Relaxed structures from a DFT study of the reaction SiH2Cl2(g) → SiH2Cl* + Cl* (dissociative adsorption; SiH2Cl goes to the Ge atom and Cl to the Si atom) at the two atoms of one dimer (bare Si and bare Ge) on otherwise H-covered Si(001)-2×1

They can include metastable forms and reference structures, such as a clean host or a free molecule. Learned potentials proposed many of the starting structures, and made any amorphous part.

A slab (Cl2GeH48Si112), relaxed in r2SCAN+rVV10 with the first 64 atoms held:
163
Lattice="15.3748 0 0 0 15.3748 0 0 0 27.5" pbc="T T F"
H 1.922 0.789 6
H 5.766 0.789 6
H 9.609 0.789 6
H 13.453 0.789 6
H 1.922 3.055 6
H 5.766 3.055 6
H 9.609 3.055 6
H 13.453 3.055 6
H 1.922 4.633 6
H 5.766 4.633 6
H 9.609 4.633 6
H 13.453 4.633 6
H 1.922 6.899 6
H 5.766 6.899 6
H 9.609 6.899 6
H 13.453 6.899 6
H 1.922 8.476 6
H 5.766 8.476 6
H 9.609 8.476 6
H 13.453 8.476 6
H 1.922 10.742 6
H 5.766 10.742 6
H 9.609 10.742 6
H 13.453 10.742 6
H 1.922 12.32 6
H 5.766 12.32 6
H 9.609 12.32 6
H 13.453 12.32 6
H 1.922 14.586 6
H 5.766 14.586 6
H 9.609 14.586 6
H 13.453 14.586 6
Si 1.922 1.922 6.968
Si 5.766 1.922 6.968
Si 9.609 1.922 6.968
Si 13.453 1.922 6.968
Si 1.922 5.766 6.968
Si 5.766 5.766 6.968
Si 9.609 5.766 6.968
Si 13.453 5.766 6.968
Si 1.922 9.609 6.968
Si 5.766 9.609 6.968
Si 9.609 9.609 6.968
Si 13.453 9.609 6.968
Si 1.922 13.453 6.968
Si 5.766 13.453 6.968
Si 9.609 13.453 6.968
Si 13.453 13.453 6.968
Si 0 1.922 8.327
Si 3.844 1.922 8.327
Si 7.687 1.922 8.327
Si 11.531 1.922 8.327
Si 0 5.766 8.327
Si 3.844 5.766 8.327
Si 7.687 5.766 8.327
Si 11.531 5.766 8.327
Si 0 9.609 8.327
Si 3.844 9.609 8.327
Si 7.687 9.609 8.327
Si 11.531 9.609 8.327
Si 0 13.453 8.327
Si 3.844 13.453 8.327
Si 7.687 13.453 8.327
Si 11.531 13.453 8.327
Si 3.879 0 9.686
Si 7.656 0 9.684
Si 11.567 0 9.682
Si 15.345 0 9.681
Si 3.874 3.844 9.684
Si 7.651 3.844 9.683
Si 11.562 3.844 9.684
Si 15.338 3.844 9.684
Si 3.876 7.687 9.685
Si 7.66 7.687 9.687
Si 11.569 7.687 9.684
Si 15.342 7.687 9.684
Si 3.874 11.531 9.684
Si 7.651 11.531 9.683
Si 11.562 11.53 9.684
Si 15.338 11.53 9.684
Si 1.924 0 10.958
Si 9.612 0 10.954
Si 1.92 3.844 10.957
Si 9.604 3.841 10.955
Si 1.922 7.687 10.96
Si 9.615 7.687 10.963
Si 1.92 11.531 10.957
Si 9.604 11.533 10.956
Si 5.769 0 11.13
Si 13.458 0 11.119
Si 5.763 3.842 11.127
Si 13.449 3.847 11.127
Si 5.768 7.687 11.125
Si 13.456 7.687 11.128
Si 5.764 11.532 11.127
Si 13.449 11.527 11.127
Si 1.923 1.922 12.273
Si 9.616 1.92 12.27
Si 1.92 5.764 12.276
Si 9.647 5.764 12.279
Si 1.92 9.611 12.275
Si 9.646 9.611 12.281
Si 1.923 13.453 12.273
Si 9.616 13.454 12.27
Si 5.769 1.923 12.533
Si 13.457 1.92 12.518
Si 5.756 5.769 12.529
Si 13.435 5.766 12.53
Si 5.756 9.606 12.529
Si 13.435 9.608 12.53
Si 5.769 13.451 12.533
Si 13.457 13.455 12.518
Si 0.109 1.921 13.764
Si 3.734 1.922 13.769
Si 7.807 1.921 13.767
Si 11.432 1.921 13.759
Si 7.792 5.732 13.763
Si 0.096 5.763 13.756
Si 3.728 5.766 13.78
Si 11.425 5.826 13.803
Si 11.426 9.549 13.803
Si 0.096 9.612 13.756
Si 3.728 9.609 13.779
Si 7.792 9.641 13.764
Si 0.109 13.454 13.764
Si 3.734 13.453 13.769
Si 7.807 13.452 13.767
Si 11.432 13.454 13.759
Si 8.738 7.687 14.634
Si 0.716 0 14.984
Si 3.124 0 14.987
Si 8.419 -0.001 14.987
Si 10.827 0 14.98
Si 0.709 3.846 14.982
Si 3.117 3.84 14.99
Si 8.458 3.832 14.988
Si 10.862 3.857 14.966
Si 0.689 7.687 14.971
Si 3.089 7.688 14.984
Si 0.708 11.529 14.982
Si 3.117 11.535 14.99
Si 8.457 11.542 14.989
Si 10.862 11.517 14.966
Ge 11.056 7.687 15.372
H 0.181 0 16.378
H 3.659 0.001 16.382
H 7.884 -0.001 16.382
H 11.362 0 16.374
H 0.174 3.843 16.377
H 3.645 3.833 16.387
H 7.922 3.837 16.38
H 11.374 3.832 16.37
H 0.162 7.687 16.368
H 3.568 7.689 16.393
H 7.957 7.681 16.425
H 0.174 11.531 16.377
H 3.645 11.543 16.387
H 7.923 11.537 16.382
H 11.373 11.543 16.37
Cl 5.858 6.003 17.389
Cl 5.869 9.368 17.401
Si 6.976 7.681 17.576
H 7.707 7.677 18.854

A slab (Cl2GeH48Si112), relaxed in r2SCAN+rVV10 with the first 64 atoms held:
163
Lattice="15.3748 0 0 0 15.3748 0 0 0 27.5" pbc="T T F"
H 1.922 0.789 6
H 5.766 0.789 6
H 9.609 0.789 6
H 13.453 0.789 6
H 1.922 3.055 6
H 5.766 3.055 6
H 9.609 3.055 6
H 13.453 3.055 6
H 1.922 4.633 6
H 5.766 4.633 6
H 9.609 4.633 6
H 13.453 4.633 6
H 1.922 6.899 6
H 5.766 6.899 6
H 9.609 6.899 6
H 13.453 6.899 6
H 1.922 8.476 6
H 5.766 8.476 6
H 9.609 8.476 6
H 13.453 8.476 6
H 1.922 10.742 6
H 5.766 10.742 6
H 9.609 10.742 6
H 13.453 10.742 6
H 1.922 12.32 6
H 5.766 12.32 6
H 9.609 12.32 6
H 13.453 12.32 6
H 1.922 14.586 6
H 5.766 14.586 6
H 9.609 14.586 6
H 13.453 14.586 6
Si 1.922 1.922 6.968
Si 5.766 1.922 6.968
Si 9.609 1.922 6.968
Si 13.453 1.922 6.968
Si 1.922 5.766 6.968
Si 5.766 5.766 6.968
Si 9.609 5.766 6.968
Si 13.453 5.766 6.968
Si 1.922 9.609 6.968
Si 5.766 9.609 6.968
Si 9.609 9.609 6.968
Si 13.453 9.609 6.968
Si 1.922 13.453 6.968
Si 5.766 13.453 6.968
Si 9.609 13.453 6.968
Si 13.453 13.453 6.968
Si 0 1.922 8.327
Si 3.844 1.922 8.327
Si 7.687 1.922 8.327
Si 11.531 1.922 8.327
Si 0 5.766 8.327
Si 3.844 5.766 8.327
Si 7.687 5.766 8.327
Si 11.531 5.766 8.327
Si 0 9.609 8.327
Si 3.844 9.609 8.327
Si 7.687 9.609 8.327
Si 11.531 9.609 8.327
Si 0 13.453 8.327
Si 3.844 13.453 8.327
Si 7.687 13.453 8.327
Si 11.531 13.453 8.327
Si 3.878 0 9.685
Si 7.656 0 9.684
Si 11.565 0 9.684
Si 15.343 0 9.683
Si 3.873 3.843 9.683
Si 7.654 3.843 9.682
Si 11.565 3.844 9.685
Si 15.337 3.845 9.686
Si 3.874 7.687 9.683
Si 7.661 7.687 9.685
Si 11.57 7.687 9.684
Si 15.339 7.687 9.685
Si 3.873 11.532 9.683
Si 7.653 11.532 9.682
Si 11.564 11.531 9.685
Si 15.338 11.53 9.686
Si 1.922 0 10.958
Si 9.61 -0.001 10.957
Si 1.919 3.844 10.958
Si 9.607 3.842 10.955
Si 1.92 7.687 10.958
Si 9.616 7.686 10.959
Si 1.919 11.531 10.958
Si 9.606 11.532 10.956
Si 5.768 -0.001 11.127
Si 13.456 0 11.124
Si 5.764 3.84 11.121
Si 13.45 3.851 11.133
Si 5.768 7.687 11.118
Si 13.455 7.687 11.134
Si 5.764 11.535 11.121
Si 13.451 11.525 11.132
Si 1.922 1.922 12.274
Si 9.613 1.921 12.271
Si 1.919 5.766 12.275
Si 9.65 5.764 12.276
Si 1.919 9.609 12.275
Si 9.648 9.608 12.276
Si 1.922 13.453 12.274
Si 9.613 13.452 12.274
Si 5.766 1.922 12.528
Si 13.455 1.922 12.524
Si 5.756 5.766 12.515
Si 13.436 5.77 12.544
Si 5.756 9.609 12.515
Si 13.438 9.606 12.541
Si 5.768 13.452 12.531
Si 13.454 13.453 12.524
Si 7.793 5.736 13.741
Si 7.791 9.642 13.744
Si 0.109 1.922 13.767
Si 3.735 1.922 13.768
Si 7.8 1.921 13.764
Si 11.426 1.923 13.764
Si 0.105 5.768 13.767
Si 3.733 5.765 13.768
Si 11.418 5.83 13.812
Si 0.105 9.607 13.767
Si 3.733 9.61 13.768
Si 11.421 9.553 13.806
Si 7.802 13.45 13.77
Si 0.109 13.452 13.767
Si 3.735 13.453 13.768
Si 11.427 13.453 13.766
Si 8.681 7.689 14.67
Si 0.718 0 14.986
Si 3.126 0 14.987
Si 8.412 0 14.988
Si 10.82 0.001 14.983
Si 0.717 3.846 14.986
Si 3.126 3.843 14.988
Si 8.436 3.838 14.981
Si 10.845 3.859 14.971
Si 0.718 7.688 14.988
Si 3.127 7.687 14.987
Si 0.716 11.529 14.986
Si 3.125 11.532 14.987
Si 8.441 11.533 14.99
Si 10.848 11.517 14.974
Ge 11.028 7.697 15.365
H 0.184 0 16.381
H 3.662 0.001 16.381
H 7.876 0.003 16.382
H 11.353 0.002 16.378
H 0.185 3.843 16.381
H 3.663 3.845 16.381
H 11.353 3.83 16.377
H 7.876 3.856 16.368
H 0.189 7.687 16.384
H 3.668 7.688 16.38
H 0.184 11.531 16.381
H 3.662 11.53 16.381
H 7.887 11.506 16.377
H 11.36 11.538 16.377
Cl 7.439 7.685 17.009
H 9.539 5.721 17.351
Si 8.927 6.77 18.176
H 9.818 7.831 18.655
Cl 7.954 5.923 19.752

A slab (Cl2GeH48Si112), relaxed in r2SCAN+rVV10 with the first 64 atoms held:
163
Lattice="15.3748 0 0 0 15.3748 0 0 0 27.5" pbc="T T F"
H 1.922 0.789 6
H 5.766 0.789 6
H 9.609 0.789 6
H 13.453 0.789 6
H 1.922 3.055 6
H 5.766 3.055 6
H 9.609 3.055 6
H 13.453 3.055 6
H 1.922 4.633 6
H 5.766 4.633 6
H 9.609 4.633 6
H 13.453 4.633 6
H 1.922 6.899 6
H 5.766 6.899 6
H 9.609 6.899 6
H 13.453 6.899 6
H 1.922 8.476 6
H 5.766 8.476 6
H 9.609 8.476 6
H 13.453 8.476 6
H 1.922 10.742 6
H 5.766 10.742 6
H 9.609 10.742 6
H 13.453 10.742 6
H 1.922 12.32 6
H 5.766 12.32 6
H 9.609 12.32 6
H 13.453 12.32 6
H 1.922 14.586 6
H 5.766 14.586 6
H 9.609 14.586 6
H 13.453 14.586 6
Si 1.922 1.922 6.968
Si 5.766 1.922 6.968
Si 9.609 1.922 6.968
Si 13.453 1.922 6.968
Si 1.922 5.766 6.968
Si 5.766 5.766 6.968
Si 9.609 5.766 6.968
Si 13.453 5.766 6.968
Si 1.922 9.609 6.968
Si 5.766 9.609 6.968
Si 9.609 9.609 6.968
Si 13.453 9.609 6.968
Si 1.922 13.453 6.968
Si 5.766 13.453 6.968
Si 9.609 13.453 6.968
Si 13.453 13.453 6.968
Si 0 1.922 8.327
Si 3.844 1.922 8.327
Si 7.687 1.922 8.327
Si 11.531 1.922 8.327
Si 0 5.766 8.327
Si 3.844 5.766 8.327
Si 7.687 5.766 8.327
Si 11.531 5.766 8.327
Si 0 9.609 8.327
Si 3.844 9.609 8.327
Si 7.687 9.609 8.327
Si 11.531 9.609 8.327
Si 0 13.453 8.327
Si 3.844 13.453 8.327
Si 7.687 13.453 8.327
Si 11.531 13.453 8.327
Si 3.878 0 9.684
Si 7.656 0 9.683
Si 11.567 0.001 9.681
Si 15.344 0.001 9.681
Si 3.873 3.843 9.682
Si 7.653 3.843 9.681
Si 11.569 3.843 9.681
Si 15.339 3.845 9.686
Si 3.875 7.689 9.684
Si 7.66 7.688 9.686
Si 11.57 7.689 9.685
Si 15.341 7.688 9.686
Si 3.872 11.531 9.685
Si 7.65 11.531 9.683
Si 11.559 11.528 9.689
Si 15.336 11.529 9.687
Si 9.61 3.834 10.946
Si 1.923 0.002 10.957
Si 9.613 0 10.952
Si 1.92 3.846 10.959
Si 1.922 7.689 10.961
Si 9.616 7.688 10.961
Si 1.918 11.53 10.96
Si 9.598 11.525 10.962
Si 5.768 0.001 11.126
Si 13.457 0.002 11.12
Si 5.763 3.84 11.12
Si 13.452 3.851 11.133
Si 5.768 7.692 11.121
Si 13.456 7.687 11.133
Si 5.762 11.534 11.125
Si 13.448 11.523 11.134
Si 1.923 1.923 12.273
Si 9.615 1.92 12.27
Si 1.922 5.767 12.276
Si 9.66 5.755 12.261
Si 1.921 9.61 12.28
Si 9.639 9.602 12.297
Si 1.921 13.455 12.271
Si 9.617 13.454 12.265
Si 5.768 1.924 12.529
Si 13.456 1.922 12.523
Si 5.756 5.767 12.512
Si 13.439 5.77 12.543
Si 5.755 9.61 12.529
Si 13.436 9.603 12.543
Si 5.766 13.454 12.528
Si 13.455 13.456 12.519
Si 7.801 5.73 13.72
Si 0.11 1.924 13.766
Si 3.736 1.923 13.767
Si 7.804 1.927 13.765
Si 11.428 1.924 13.762
Si 0.107 5.769 13.767
Si 3.736 5.767 13.771
Si 11.421 5.826 13.808
Si 11.421 9.546 13.817
Si 0.102 9.606 13.767
Si 3.731 9.612 13.782
Si 7.776 9.641 13.788
Si 0.107 13.456 13.763
Si 3.733 13.456 13.765
Si 7.805 13.461 13.755
Si 11.43 13.456 13.759
Si 8.728 7.675 14.615
Si 0.717 0.001 14.985
Si 3.126 0.002 14.986
Si 8.414 0.004 14.984
Si 10.822 0.001 14.98
Si 0.718 3.847 14.986
Si 3.127 3.844 14.988
Si 8.444 3.846 14.979
Si 10.85 3.859 14.971
Si 0.717 7.687 14.99
Si 3.126 7.686 14.995
Si 0.707 11.532 14.981
Si 3.113 11.541 14.987
Si 10.858 11.521 14.97
Si 8.454 11.559 14.983
Ge 11.029 7.682 15.382
H 0.183 0 16.379
H 3.662 0 16.38
H 11.356 -0.001 16.374
H 0.186 3.843 16.381
H 3.664 3.845 16.381
H 11.359 3.835 16.376
H 7.884 3.876 16.363
H 0.185 7.685 16.385
H 3.66 7.678 16.389
H 0.176 11.537 16.377
H 3.628 11.562 16.387
H 7.917 11.592 16.373
H 11.361 11.55 16.377
H 7.876 15.372 16.377
Cl 7.27 7.055 17.136
H 8.622 9.524 17.685
Cl 5.763 9.963 17.712
Si 7.403 8.846 18.154
H 7.412 8.534 19.592
